Relaxed point defects in Cu2Ga3Al3TeS9 (P1)

Each is one defect in a periodic cell, named by the atoms that it adds and removes. Nearby atoms may have rearranged, and its site needn't be the most stable one. Unless it was free, the lattice is the bulk crystal's, which may come from another functional.

Cu in place of one S atom (Al9Cu7Ga9S26Te3, charge +1), loosely relaxed in r2SCAN:
54
Lattice="0.1601 -8.657 -4.9127 -0.0494 2.1937 -9.8321 11.8797 -0.0074 0.0046" pbc="T T T"
S 4.31 -5.397 -13.725
S 7.723 -6.516 -13.173
Ga 2.575 -4.388 -12.694
S 2.938 -2.093 -12.256
Al 9.42 -6.45 -11.743
S 6.381 -3.225 -11.727
Ga 1.035 -0.947 -11.35
S 9.951 -4.354 -11.2
S 1.901 -5.399 -10.768
Al 4.746 -2.111 -10.703
S 5.361 0.054 -10.354
S 5.496 -6.483 -10.259
Cu 8.131 -3.295 -10.244
S 8.896 -7.568 -9.724
S 8.684 -1.076 -9.705
Cu 3.563 1.121 -9.355
Cu 3.691 -5.413 -9.344
Te 0.439 -2.457 -9.342
S 4.249 -3.243 -8.841
Al 7.068 -6.491 -8.676
Al 6.931 0.045 -8.693
S 7.685 -4.394 -8.249
Ga 10.454 -1.089 -8.166
Ga 10.64 -7.643 -8.132
Ga 2.541 -2.238 -7.793
S 11.198 -5.432 -7.715
S 11.092 1.095 -7.744
S 3.175 -6.455 -7.304
S 3.005 0.037 -7.319
S 6.322 -1.153 -6.894
S 6.552 -7.682 -6.813
Al 9.349 -4.333 -6.785
Ga 1.28 -5.353 -6.4
Ga 1.149 1.175 -6.407
S 9.942 -2.219 -6.263
S 1.869 -3.257 -5.871
Al 4.817 0.061 -5.773
Al 4.964 -6.429 -5.714
Cu 8.202 -0.899 -5.743
Cu 8.288 -7.544 -5.282
S 5.505 -4.278 -5.345
S 8.753 -5.306 -4.74
Te 0.523 -6.801 -4.409
Cu 3.658 -3.312 -4.441
Te 0.525 -0.314 -4.395
S 4.382 -1.169 -3.878
Al 6.961 -4.072 -3.619
Ga 10.526 -5.413 -3.238
S 10.984 -3.201 -2.827
Ga 2.626 -0.084 -2.818
Cu 6.489 -1.669 -2.622
Al 8.949 -2.18 -1.996
S 9.777 -0.129 -1.425
S 1.829 -1.092 -0.947

Cu in place of one S atom (Al9Cu7Ga9S26Te3, charge -1), loosely relaxed in r2SCAN:
54
Lattice="0.1601 -8.657 -4.9127 -0.0494 2.1937 -9.8321 11.8797 -0.0074 0.0046" pbc="T T T"
S 4.283 -5.332 -13.699
S 7.735 -6.544 -13.171
Ga 2.567 -4.321 -12.646
S 3.115 -2.106 -12.164
Al 9.411 -6.44 -11.726
S 6.454 -3.26 -11.739
S 10.001 -4.355 -11.215
S 1.873 -5.44 -10.757
Al 4.868 -2.102 -10.663
S 5.447 -6.473 -10.267
Cu 8.2 -3.323 -10.246
S 5.389 0.033 -10.24
S 8.838 -7.584 -9.725
S 8.743 -1.104 -9.716
Te 0.515 -2.353 -9.448
Cu 3.664 -5.389 -9.339
Cu 3.666 1.128 -9.244
S 4.284 -3.253 -8.813
Al 7 -6.503 -8.668
Al 6.938 0.005 -8.65
S 7.652 -4.403 -8.281
Ga 10.514 -1.151 -8.182
Ga 10.546 -7.658 -8.128
Ga 2.539 -2.232 -7.827
S 11.159 -5.454 -7.743
S 11.073 1.065 -7.708
S 3.064 -6.417 -7.317
S 2.987 0.039 -7.305
S 6.435 -7.625 -6.809
Al 9.306 -4.376 -6.812
S 6.362 -1.113 -6.794
Ga 1.202 -5.336 -6.371
Ga 1.12 1.123 -6.389
S 9.918 -2.275 -6.293
S 1.83 -3.231 -5.892
Al 4.854 -6.425 -5.75
Al 4.761 0.053 -5.741
Cu 8.24 -7.744 -5.374
S 5.359 -4.29 -5.408
Cu 8.131 -1.171 -5.333
S 8.701 -5.485 -4.862
Cu 3.584 -3.269 -4.385
Te 0.41 -0.367 -4.336
Te 0.411 -6.506 -4.25
S 4.168 -1.097 -3.906
Al 6.914 -4.344 -3.82
S 7.502 -2.224 -3.391
Cu 11.385 -2.932 -3.26
Ga 10.254 -5 -3.088
Ga 2.543 -0.051 -2.747
Al 9.272 -2.377 -2.05
Ga 1.22 -2.932 -1.731
S 9.838 -0.237 -1.425
S 1.933 -0.955 -0.803

Cu in place of one S atom (Al9Cu7Ga9S26Te3, charge -3), loosely relaxed in r2SCAN:
54
Lattice="0.1601 -8.657 -4.9127 -0.0494 2.1937 -9.8321 11.8797 -0.0074 0.0046" pbc="T T T"
S 4.358 -5.348 -13.752
S 7.676 -6.53 -13.129
Ga 2.612 -4.364 -12.722
S 3.221 -2.148 -12.245
S 6.525 -3.247 -11.76
Al 9.408 -6.462 -11.737
S 10.014 -4.402 -11.232
S 1.915 -5.348 -10.819
Al 4.917 -2.123 -10.695
S 5.433 -6.469 -10.282
Cu 8.265 -3.273 -10.261
S 5.415 0.012 -10.254
S 8.746 -1.03 -9.758
S 8.818 -7.576 -9.717
Te 0.517 -2.343 -9.451
Cu 3.654 -5.375 -9.353
Cu 3.703 1.108 -9.24
S 4.303 -3.241 -8.835
Al 7.002 -6.486 -8.701
Al 6.964 0.007 -8.664
S 7.674 -4.391 -8.315
Ga 10.504 -1.087 -8.237
Ga 10.515 -7.638 -8.073
Ga 2.548 -2.205 -7.858
S 11.175 -5.426 -7.779
S 11.054 1.067 -7.66
S 3.027 -6.46 -7.372
S 2.985 0.041 -7.316
S 6.384 -7.607 -6.859
Al 9.316 -4.357 -6.824
S 6.371 -1.097 -6.804
Ga 1.196 -5.362 -6.381
S 9.879 -2.239 -6.372
Ga 1.101 1.098 -6.089
S 1.871 -3.268 -5.932
Al 4.833 -6.414 -5.801
Al 4.734 0.058 -5.795
S 5.413 -4.3 -5.42
Cu 8.036 -7.532 -5.271
Cu 8.119 -1.174 -5.31
S 8.772 -5.383 -4.84
Te 0.54 -6.804 -4.395
Cu 3.622 -3.262 -4.45
Te 0.199 -0.685 -4.135
S 4.105 -1.073 -3.963
Al 6.998 -4.285 -3.821
S 7.408 -2.139 -3.361
Ga 10.622 -5.082 -3.101
Cu 11.247 -2.875 -3.021
Ga 2.427 -0.119 -2.773
Al 9.293 -2.074 -2.109
Ga 1.297 -3.09 -1.857
S 9.615 0.044 -1.306
S 2.01 -1.122 -0.83

Cu in place of one S atom (Al9Cu7Ga9S26Te3, charge -2, atomic moments summing to 0.6 μB), loosely relaxed in r2SCAN:
54
Lattice="0.1601 -8.657 -4.9127 -0.0494 2.1937 -9.8321 11.8797 -0.0074 0.0046" pbc="T T T"
S 4.331 -5.364 -13.709
S 7.709 -6.539 -13.142
Ga 2.579 -4.388 -12.683
S 3.165 -2.177 -12.194
Al 9.412 -6.431 -11.724
S 6.5 -3.259 -11.742
S 10.017 -4.359 -11.236
S 1.88 -5.45 -10.771
Al 4.891 -2.136 -10.673
S 5.443 -6.479 -10.27
Cu 8.244 -3.291 -10.25
S 5.382 0.004 -10.233
S 8.825 -7.573 -9.725
S 8.741 -1.051 -9.745
Te 0.517 -2.349 -9.453
Cu 3.657 -5.402 -9.341
Cu 3.666 1.105 -9.228
S 4.286 -3.269 -8.816
Al 7.001 -6.49 -8.675
Al 6.946 0.005 -8.655
S 7.665 -4.392 -8.294
Ga 10.498 -1.136 -8.218
Ga 10.521 -7.619 -8.099
S 11.172 -5.42 -7.753
Ga 2.53 -2.25 -7.836
S 11.063 1.058 -7.687
S 3.054 -6.443 -7.331
S 2.969 0.02 -7.293
S 6.404 -7.62 -6.831
Al 9.308 -4.359 -6.808
S 6.358 -1.107 -6.797
Ga 1.202 -5.357 -6.367
S 9.888 -2.246 -6.33
Ga 1.094 1.083 -6.301
S 1.849 -3.26 -5.894
Al 4.847 -6.428 -5.757
Al 4.747 0.047 -5.751
S 5.39 -4.304 -5.401
Cu 8.121 -7.606 -5.303
Cu 8.112 -1.177 -5.308
S 8.745 -5.42 -4.841
Cu 3.602 -3.285 -4.399
Te 0.492 -6.726 -4.346
Te 0.326 -0.469 -4.265
S 4.133 -1.099 -3.924
Al 6.966 -4.31 -3.809
S 7.429 -2.169 -3.359
Ga 10.508 -5.019 -3.125
Cu 11.284 -2.825 -3.133
Ga 2.498 -0.084 -2.743
Al 9.278 -2.168 -2.084
Ga 1.26 -3.034 -1.829
S 9.711 -0.038 -1.349
S 1.965 -1.058 -0.817

Cu in place of one Te atom (Al9Cu7Ga9S27Te2, charge +1), loosely relaxed in r2SCAN:
54
Lattice="0.1601 -8.657 -4.9127 -0.0494 2.1937 -9.8321 11.8797 -0.0074 0.0046" pbc="T T T"
S 4.142 -5.363 -13.801
S 7.708 -6.49 -13.21
Ga 2.373 -4.39 -12.842
S 2.93 -2.111 -12.247
Al 9.375 -6.424 -11.747
S 6.4 -3.22 -11.72
S 9.999 -4.332 -11.291
Ga 1.138 -0.935 -11.299
S 1.809 -5.364 -10.87
Al 4.751 -2.106 -10.664
Cu 8.214 -3.269 -10.315
S 5.279 0.04 -10.275
S 5.395 -6.442 -10.229
S 8.725 -1.005 -9.756
S 8.862 -7.524 -9.726
Cu 3.578 -5.378 -9.331
Te 0.453 -2.427 -9.306
Cu 3.519 1.108 -9.318
S 4.208 -3.253 -8.792
Al 7.02 -6.426 -8.677
Al 6.858 0.063 -8.68
S 7.761 -4.331 -8.333
Ga 10.617 -7.515 -8.178
Ga 10.468 -1.011 -8.229
S 11.122 1.274 -7.867
Ga 2.49 -2.343 -7.655
S 11.259 -5.389 -7.602
S 3.043 -6.435 -7.284
S 2.946 -0.01 -7.295
S 6.519 -7.554 -6.801
Al 9.389 -4.236 -6.821
S 6.36 -1.067 -6.808
Ga 1.124 1.174 -6.436
S 9.938 -2.105 -6.336
Ga 1.171 -5.574 -6.06
Al 4.911 -6.376 -5.775
S 1.783 -3.388 -5.727
Al 4.757 0.067 -5.73
Cu 8.305 -7.593 -5.354
Cu 8.131 -1.093 -5.351
S 5.468 -4.257 -5.326
S 8.855 -5.354 -4.835
Cu 0.254 -7.474 -4.63
Cu 3.637 -3.246 -4.406
Te 0.418 -0.277 -4.435
S 4.211 -1.096 -3.875
Al 7.033 -4.245 -3.714
Ga 10.718 -5.606 -3.419
S 7.711 -2.131 -3.327
S 11.219 -3.305 -2.859
Ga 2.52 -0.036 -2.856
Al 9.417 -2.144 -1.907
S 10.035 0.025 -1.317
S 1.73 -0.973 -0.894

Cu in place of one Te atom (Al9Cu7Ga9S27Te2, charge -1), loosely relaxed in r2SCAN:
54
Lattice="0.1601 -8.657 -4.9127 -0.0494 2.1937 -9.8321 11.8797 -0.0074 0.0046" pbc="T T T"
S 4.282 -5.356 -13.841
S 7.705 -6.544 -13.175
Ga 2.395 -4.302 -13.174
Ga 10.584 -3.597 -13.096
Al 9.354 -6.47 -11.68
S 6.327 -3.238 -11.713
Ga 1.078 -0.93 -11.365
S 1.849 -5.289 -11.097
S 9.838 -4.402 -11.095
Al 4.71 -2.071 -10.718
S 5.482 -6.431 -10.28
S 5.293 0.043 -10.272
Cu 8.053 -3.272 -10.205
S 8.874 -7.584 -9.664
S 8.693 -1.079 -9.711
Cu 3.593 -5.32 -9.572
Cu 3.517 1.141 -9.359
Te 0.442 -2.437 -9.331
S 4.199 -3.229 -8.859
Al 7.052 -6.462 -8.668
Al 6.871 0.023 -8.681
S 7.721 -4.385 -8.2
Ga 10.435 -1.101 -8.156
Ga 10.62 -7.562 -8.077
S 11.033 1.129 -7.775
Ga 2.519 -2.234 -7.749
S 3.241 -6.407 -7.457
S 11.283 -5.499 -7.338
S 2.961 0.064 -7.333
S 6.568 -7.633 -6.828
S 6.355 -1.095 -6.804
Al 9.363 -4.353 -6.688
Ga 1.102 1.243 -6.477
S 9.908 -2.2 -6.27
Ga 1.62 -5.465 -6.054
Al 4.993 -6.422 -5.832
S 1.832 -3.227 -5.828
Al 4.772 0.102 -5.768
Cu 8.305 -7.633 -5.306
S 5.411 -4.278 -5.344
Cu 8.111 -1.134 -5.306
S 8.723 -5.394 -4.727
Cu 0.383 -6.736 -4.566
Cu 3.624 -3.201 -4.415
Te 0.452 -0.199 -4.433
S 4.238 -1.054 -3.916
Al 6.962 -4.289 -3.724
S 7.629 -2.183 -3.304
Ga 2.552 -0.018 -2.863
S 11.116 -3.339 -2.819
S 2.959 -4.264 -2.456
Al 9.354 -2.2 -1.897
S 9.958 -0.09 -1.314
S 1.763 -1.012 -0.957

Cu in place of one Te atom (Al9Cu7Ga9S27Te2, charge -3), loosely relaxed in r2SCAN:
54
Lattice="0.1601 -8.657 -4.9127 -0.0494 2.1937 -9.8321 11.8797 -0.0074 0.0046" pbc="T T T"
S 4.488 -5.403 -13.673
S 7.778 -6.533 -13.197
Ga 2.333 -4.747 -13.014
S 2.914 -2.112 -12.228
Al 9.393 -6.414 -11.67
S 6.362 -3.166 -11.71
Ga 1.163 -0.907 -11.353
S 9.844 -4.337 -11.152
S 1.978 -5.436 -10.723
Al 4.678 -2.06 -10.722
S 5.512 -6.465 -10.306
S 5.296 0.049 -10.253
Cu 8.083 -3.24 -10.209
S 8.835 -7.57 -9.701
S 8.717 -1.019 -9.726
Cu 3.74 -5.424 -9.302
Te 0.454 -2.388 -9.331
Cu 3.543 1.184 -9.305
S 4.215 -3.218 -8.84
Al 7.019 -6.451 -8.666
Al 6.881 0.052 -8.684
S 7.54 -4.322 -8.243
Ga 10.464 -1.037 -8.168
Ga 10.588 -7.483 -8.13
S 11.042 -5.292 -7.862
Ga 2.501 -2.298 -7.703
S 11.092 1.182 -7.723
S 3.251 -6.45 -7.307
S 2.951 0.034 -7.304
S 6.565 -7.601 -6.81
Al 9.265 -4.31 -6.838
S 6.351 -1.077 -6.813
S 9.865 -2.184 -6.33
Ga 1.135 1.202 -6.33
Ga 1.094 -5.604 -6.143
S 1.78 -3.328 -5.861
Al 4.742 0.079 -5.757
Al 4.95 -6.468 -5.716
Cu 8.324 -7.563 -5.321
S 5.376 -4.292 -5.306
Cu 8.102 -1.12 -5.316
S 8.743 -5.318 -4.821
Cu 0.502 -7.038 -4.475
Cu 3.532 -3.266 -4.395
Te 0.424 -0.266 -4.344
S 4.183 -1.098 -3.929
Al 6.983 -4.272 -3.758
Ga 10.766 -5.836 -3.393
S 7.664 -2.166 -3.305
S 11.167 -3.311 -2.789
Ga 2.576 0.016 -2.796
Al 9.415 -2.154 -1.921
S 9.968 -0.019 -1.345
S 1.783 -0.987 -0.892

Cu in place of one Te atom (Al9Cu7Ga9S27Te2, charge -2, atomic moments summing to 0.7 μB), loosely relaxed in r2SCAN:
54
Lattice="0.1601 -8.657 -4.9127 -0.0494 2.1937 -9.8321 11.8797 -0.0074 0.0046" pbc="T T T"
S 4.387 -5.372 -13.749
S 7.744 -6.531 -13.194
Ga 2.397 -4.469 -13.033
Al 9.37 -6.437 -11.676
S 6.352 -3.196 -11.722
Ga 1.134 -0.917 -11.367
S 9.826 -4.366 -11.11
S 1.923 -5.37 -10.875
Al 4.711 -2.054 -10.724
S 5.502 -6.45 -10.308
S 5.302 0.06 -10.268
Cu 8.06 -3.245 -10.2
S 8.842 -7.581 -9.694
S 8.709 -1.036 -9.726
Cu 3.677 -5.379 -9.425
Te 0.454 -2.397 -9.339
Cu 3.535 1.172 -9.336
S 4.216 -3.218 -8.861
Al 7.028 -6.457 -8.673
Al 6.881 0.044 -8.688
S 7.612 -4.351 -8.223
Ga 10.45 -1.061 -8.166
Ga 10.595 -7.523 -8.127
S 11.156 -5.371 -7.7
Ga 2.518 -2.267 -7.735
S 11.067 1.163 -7.747
S 3.226 -6.426 -7.392
S 2.956 0.049 -7.326
S 6.546 -7.612 -6.823
Al 9.321 -4.335 -6.79
S 6.354 -1.087 -6.82
Ga 1.123 1.219 -6.4
S 9.889 -2.196 -6.312
Ga 1.322 -5.554 -6.126
S 1.81 -3.297 -5.865
Al 4.952 -6.434 -5.778
Al 4.76 0.089 -5.776
Cu 8.305 -7.602 -5.331
S 5.391 -4.28 -5.33
Cu 8.107 -1.136 -5.324
S 8.741 -5.358 -4.793
Cu 0.479 -6.87 -4.451
Cu 3.575 -3.227 -4.419
Te 0.432 -0.249 -4.397
S 4.211 -1.074 -3.936
Al 6.982 -4.281 -3.756
Ga 10.687 -5.81 -3.31
S 7.652 -2.175 -3.315
S 11.148 -3.321 -2.804
Ga 2.564 0.001 -2.845
S 2.983 -4.284 -2.43
Al 9.39 -2.167 -1.918
S 9.965 -0.043 -1.343
S 1.786 -0.999 -0.935

Cu in place of one Ga atom (Al9Cu7Ga8S27Te3, charge -2), loosely relaxed in r2SCAN:
54
Lattice="0.1601 -8.657 -4.9127 -0.0494 2.1937 -9.8321 11.8797 -0.0074 0.0046" pbc="T T T"
S 4.313 -5.369 -13.748
S 7.714 -6.544 -13.176
Ga 2.643 -4.298 -12.679
S 2.99 -2.085 -12.212
Al 9.396 -6.479 -11.734
S 6.405 -3.235 -11.714
Cu 1.145 -0.934 -11.395
S 9.951 -4.38 -11.232
S 1.892 -5.384 -10.795
Al 4.746 -2.071 -10.719
S 5.452 -6.45 -10.265
Cu 8.175 -3.282 -10.254
S 5.323 0.047 -10.251
S 8.837 -7.569 -9.718
S 8.719 -1.065 -9.701
Te 0.473 -2.408 -9.391
Cu 3.521 1.141 -9.354
Cu 3.662 -5.36 -9.338
S 4.249 -3.207 -8.829
Al 7.013 -6.478 -8.672
Al 6.889 0.011 -8.676
S 7.693 -4.386 -8.275
Ga 10.594 -7.625 -8.158
Ga 10.516 -1.163 -8.173
Ga 2.475 -2.237 -7.814
S 11.179 -5.422 -7.733
S 11.056 1.073 -7.719
S 3.101 -6.416 -7.329
S 2.966 0.061 -7.333
S 6.469 -7.595 -6.811
Al 9.348 -4.329 -6.798
S 6.348 -1.085 -6.796
Ga 1.249 -5.315 -6.396
Ga 1.132 1.184 -6.406
S 9.886 -2.227 -6.28
Al 4.88 -6.406 -5.759
S 1.867 -3.242 -5.849
Al 4.734 0.079 -5.76
S 5.44 -4.285 -5.372
Cu 8.234 -7.653 -5.334
Cu 8.102 -1.143 -5.311
S 8.788 -5.43 -4.807
Te 0.558 -6.775 -4.394
Cu 3.637 -3.271 -4.38
Te 0.454 -0.286 -4.401
S 4.182 -1.08 -3.931
Al 6.973 -4.318 -3.753
S 7.589 -2.212 -3.331
Ga 10.563 -5.371 -3.241
S 11.121 -3.242 -2.804
Ga 2.522 -0.1 -2.739
Al 9.322 -2.218 -1.931
S 9.845 -0.089 -1.397
S 1.785 -1.067 -0.92

Cu in place of one Ga atom (Al9Cu7Ga8S27Te3, charge -1, atomic moments summing to 0.8 μB), loosely relaxed in r2SCAN:
54
Lattice="0.1601 -8.657 -4.9127 -0.0494 2.1937 -9.8321 11.8797 -0.0074 0.0046" pbc="T T T"
S 4.305 -5.361 -13.731
S 7.714 -6.536 -13.176
Ga 2.607 -4.321 -12.675
S 3.003 -2.094 -12.205
Al 9.394 -6.481 -11.731
S 6.408 -3.236 -11.713
Cu 1.188 -0.956 -11.396
S 9.951 -4.381 -11.222
S 1.885 -5.392 -10.786
Al 4.771 -2.078 -10.694
S 5.45 -6.451 -10.263
S 5.332 0.057 -10.262
Cu 8.174 -3.294 -10.246
S 8.83 -7.573 -9.72
S 8.708 -1.065 -9.714
Te 0.477 -2.433 -9.395
Cu 3.544 1.143 -9.36
Cu 3.663 -5.361 -9.341
S 4.257 -3.214 -8.819
Al 7.011 -6.473 -8.668
Al 6.896 0.018 -8.661
S 7.674 -4.376 -8.264
Ga 10.579 -7.612 -8.162
Ga 10.505 -1.148 -8.195
Ga 2.49 -2.232 -7.816
S 11.18 -5.414 -7.736
S 11.058 1.078 -7.736
S 3.095 -6.41 -7.329
S 2.964 0.062 -7.323
S 6.47 -7.587 -6.8
Al 9.345 -4.322 -6.806
S 6.349 -1.096 -6.793
Ga 1.237 -5.313 -6.398
Ga 1.114 1.18 -6.405
S 9.911 -2.222 -6.297
S 1.851 -3.233 -5.862
Al 4.874 -6.41 -5.756
Al 4.745 0.078 -5.756
Cu 8.243 -7.651 -5.332
S 5.414 -4.28 -5.349
Cu 8.121 -1.161 -5.326
S 8.782 -5.421 -4.81
Te 0.542 -6.782 -4.403
Cu 3.616 -3.275 -4.37
Te 0.438 -0.292 -4.396
S 4.174 -1.081 -3.921
Al 6.976 -4.308 -3.746
S 7.595 -2.201 -3.338
Ga 10.541 -5.382 -3.236
S 11.122 -3.25 -2.799
Ga 2.505 -0.058 -2.783
Al 9.322 -2.201 -1.929
S 9.861 -0.078 -1.39
S 1.854 -1.106 -0.944

Cu in place of one Al atom (Al8Cu7Ga9S27Te3, charge -2), relaxed in r2SCAN:
54
Lattice="0.1601 -8.657 -4.9127 -0.0494 2.1937 -9.8321 11.8797 -0.0074 0.0046" pbc="T T T"
S 4.279 -5.409 -13.756
S 7.715 -6.52 -13.186
Ga 2.586 -4.365 -12.712
S 3.033 -2.105 -12.242
Al 9.374 -6.462 -11.724
S 6.412 -3.246 -11.736
Ga 1.105 -0.997 -11.421
S 9.95 -4.366 -11.214
S 1.885 -5.399 -10.796
Al 4.837 -2.073 -10.688
S 5.341 0.046 -10.254
S 5.461 -6.451 -10.245
Cu 8.158 -3.266 -10.218
S 8.837 -7.57 -9.724
S 8.714 -1.068 -9.715
Cu 3.653 -5.391 -9.337
Te 0.453 -2.392 -9.34
Cu 3.534 1.086 -9.349
S 4.245 -3.235 -8.845
Al 7.038 -6.494 -8.651
Al 6.961 0.008 -8.695
S 7.697 -4.397 -8.246
Ga 10.358 -1.118 -8.17
Ga 10.526 -7.589 -8.068
S 11.192 -5.359 -7.758
Ga 2.539 -2.216 -7.798
S 11.047 1.085 -7.728
S 3.089 -6.444 -7.322
S 2.964 0.064 -7.322
S 6.482 -7.609 -6.789
Al 9.352 -4.313 -6.767
S 6.349 -1.086 -6.824
Ga 1.222 -5.328 -6.413
Ga 1.094 1.169 -6.405
S 9.921 -2.218 -6.257
S 1.849 -3.241 -5.879
Al 4.905 -6.424 -5.75
Al 4.781 0.081 -5.768
Cu 8.29 -7.617 -5.352
S 5.419 -4.307 -5.35
Cu 8.081 -1.186 -5.311
S 8.808 -5.387 -4.773
Te 0.551 -6.829 -4.426
Cu 3.625 -3.243 -4.43
Te 0.393 -0.261 -4.394
S 4.195 -1.076 -3.931
Al 7.001 -4.202 -3.733
S 7.591 -2.16 -3.335
Ga 10.579 -5.39 -3.229
S 11.174 -3.246 -2.873
Ga 2.494 -0.069 -2.867
Cu 9.348 -2.168 -1.908
S 9.909 -0.024 -1.341
S 1.818 -1.121 -0.974

Cu in place of one Al atom (Al8Cu7Ga9S27Te3, charge -1, atomic moments summing to 0.8 μB), loosely relaxed in r2SCAN:
54
Lattice="0.1601 -8.657 -4.9127 -0.0494 2.1937 -9.8321 11.8797 -0.0074 0.0046" pbc="T T T"
S 4.284 -5.404 -13.758
S 7.711 -6.516 -13.178
Ga 2.587 -4.38 -12.706
S 3.009 -2.108 -12.247
Al 9.375 -6.464 -11.719
S 6.405 -3.234 -11.732
Ga 1.1 -0.999 -11.403
S 9.948 -4.369 -11.204
S 1.879 -5.393 -10.788
Al 4.813 -2.071 -10.684
S 5.456 -6.441 -10.257
S 5.341 0.051 -10.269
Cu 8.153 -3.259 -10.223
S 8.835 -7.573 -9.714
S 8.729 -1.073 -9.699
Cu 3.534 1.089 -9.351
Cu 3.653 -5.384 -9.335
Te 0.449 -2.413 -9.334
S 4.247 -3.23 -8.835
Al 7.026 -6.477 -8.665
Al 6.958 0.018 -8.708
S 7.686 -4.382 -8.25
Ga 10.392 -1.111 -8.165
Ga 10.552 -7.579 -8.097
S 11.189 -5.361 -7.756
Ga 2.537 -2.219 -7.788
S 11.051 1.089 -7.722
S 3.097 -6.439 -7.32
S 2.967 0.06 -7.324
S 6.479 -7.602 -6.803
Al 9.347 -4.316 -6.781
S 6.352 -1.077 -6.832
Ga 1.229 -5.324 -6.412
Ga 1.105 1.174 -6.404
S 9.912 -2.217 -6.26
S 1.839 -3.237 -5.867
Al 4.77 0.09 -5.764
Al 4.902 -6.411 -5.749
Cu 8.261 -7.608 -5.347
S 5.428 -4.287 -5.349
Cu 8.054 -1.226 -5.302
S 8.809 -5.386 -4.771
Te 0.55 -6.835 -4.438
Cu 3.622 -3.244 -4.429
Te 0.405 -0.264 -4.396
S 4.206 -1.08 -3.925
Al 7 -4.232 -3.737
S 7.658 -2.163 -3.327
Ga 10.585 -5.423 -3.228
S 11.181 -3.269 -2.904
Ga 2.508 -0.067 -2.854
Cu 9.401 -2.176 -1.895
S 9.84 -0.021 -1.367
S 1.812 -1.122 -0.968

Ga in place of one S atom (Al9Cu6Ga10S26Te3, charge +1), relaxed in r2SCAN:
54
Lattice="0.1601 -8.657 -4.9127 -0.0494 2.1937 -9.8321 11.8797 -0.0074 0.0046" pbc="T T T"
S 4.379 -5.377 -13.695
S 7.7 -6.522 -13.081
Ga 2.62 -4.414 -12.667
S 3.174 -2.177 -12.178
Al 9.467 -6.306 -11.736
S 6.464 -3.277 -11.724
S 10.025 -4.154 -11.419
S 1.88 -5.427 -10.749
Al 4.907 -2.131 -10.642
S 5.429 -6.474 -10.275
Cu 8.243 -3.261 -10.294
S 5.592 0.061 -10.236
S 8.85 -7.516 -9.771
S 8.625 -1.028 -9.628
Te 0.43 -2.344 -9.497
Cu 3.687 -5.323 -9.352
Cu 3.743 1.122 -9.27
Al 7.02 -6.457 -8.721
S 4.232 -3.184 -8.746
S 7.675 -4.356 -8.353
Al 6.958 -0.025 -8.396
Ga 10.466 -1.051 -8.218
Ga 10.437 -7.634 -8.087
S 11.178 -5.452 -7.777
Ga 2.425 -2.175 -7.823
S 11.084 1.126 -7.715
S 3.121 -6.428 -7.354
S 2.984 0.047 -7.3
S 6.452 -7.651 -6.873
Al 9.318 -4.336 -6.881
S 6.307 -1.194 -6.665
Ga 1.212 -5.478 -6.41
Ga 1.119 1.151 -6.407
S 9.943 -2.235 -6.341
Al 4.879 -6.454 -5.751
S 1.752 -3.35 -5.781
Al 4.738 0.045 -5.673
S 5.402 -4.323 -5.413
Cu 8.185 -1.076 -5.368
Cu 8.16 -7.79 -5.321
S 8.678 -5.509 -4.964
Te 0.563 -6.902 -4.402
Cu 3.618 -3.328 -4.406
Te 0.399 -0.275 -4.267
S 4.164 -1.154 -3.878
Al 6.941 -4.362 -3.791
Ga 11.906 -3.168 -3.816
Ga 10.522 -5.24 -3.577
S 7.85 -2.349 -3.469
Ga 2.575 -0.064 -2.74
Ga 1.36 -3.033 -1.736
Al 7.928 -1.579 -1.414
S 9.789 -0.211 -1.365
S 2.002 -1.078 -0.826

Ga in place of one S atom (Al9Cu6Ga10S26Te3, charge +3), loosely relaxed in r2SCAN:
54
Lattice="0.1601 -8.657 -4.9127 -0.0494 2.1937 -9.8321 11.8797 -0.0074 0.0046" pbc="T T T"
S 4.424 -5.275 -13.81
S 7.709 -6.474 -13.14
Ga 2.587 -4.334 -12.712
Al 9.479 -6.435 -11.74
S 6.575 -2.952 -11.652
Ga 1.069 -0.929 -11.299
S 10.032 -4.357 -11.178
S 1.923 -5.365 -10.814
Al 4.736 -2.119 -10.717
S 5.503 -6.46 -10.298
S 5.336 0.085 -10.284
Cu 8.274 -3.357 -10.155
S 8.925 -7.559 -9.736
S 8.726 -1.056 -9.659
Cu 3.719 -5.346 -9.424
Te 0.467 -2.462 -9.325
Cu 3.582 1.181 -9.306
Al 7.114 -6.43 -8.772
S 4.297 -3.218 -8.836
Al 6.951 0.046 -8.645
Ga 10.69 -7.591 -8.151
S 7.64 -4.355 -8.217
Ga 10.51 -1.099 -8.1
S 11.182 -5.372 -7.764
Ga 2.573 -2.22 -7.799
S 11.115 1.108 -7.772
S 3.012 -6.491 -7.49
S 3.027 0.065 -7.319
S 6.529 -7.627 -6.873
S 6.343 -1.173 -6.876
Al 9.322 -4.342 -6.78
Ga 1.215 -5.295 -6.435
Ga 1.161 1.203 -6.422
S 9.955 -2.248 -6.226
Al 4.707 -6.443 -6.01
S 1.947 -3.256 -5.874
Cu 8.25 -0.866 -5.796
Al 4.839 0.077 -5.795
S 5.511 -4.489 -5.386
Cu 8.189 -7.535 -5.262
S 8.786 -5.356 -4.74
Cu 3.746 -3.372 -4.465
Te 0.479 -0.354 -4.466
Te 0.561 -6.762 -4.43
Al 6.529 -5.83 -3.896
S 4.416 -1.196 -3.89
Ga 10.534 -5.411 -3.223
Ga 2.56 -0.161 -2.888
S 11.008 -3.167 -2.812
Ga 6.607 -1.399 -2.46
S 3.026 -4.257 -2.43
Al 9.21 -2.068 -1.793
S 9.85 0.027 -1.35
S 1.862 -1.057 -0.937
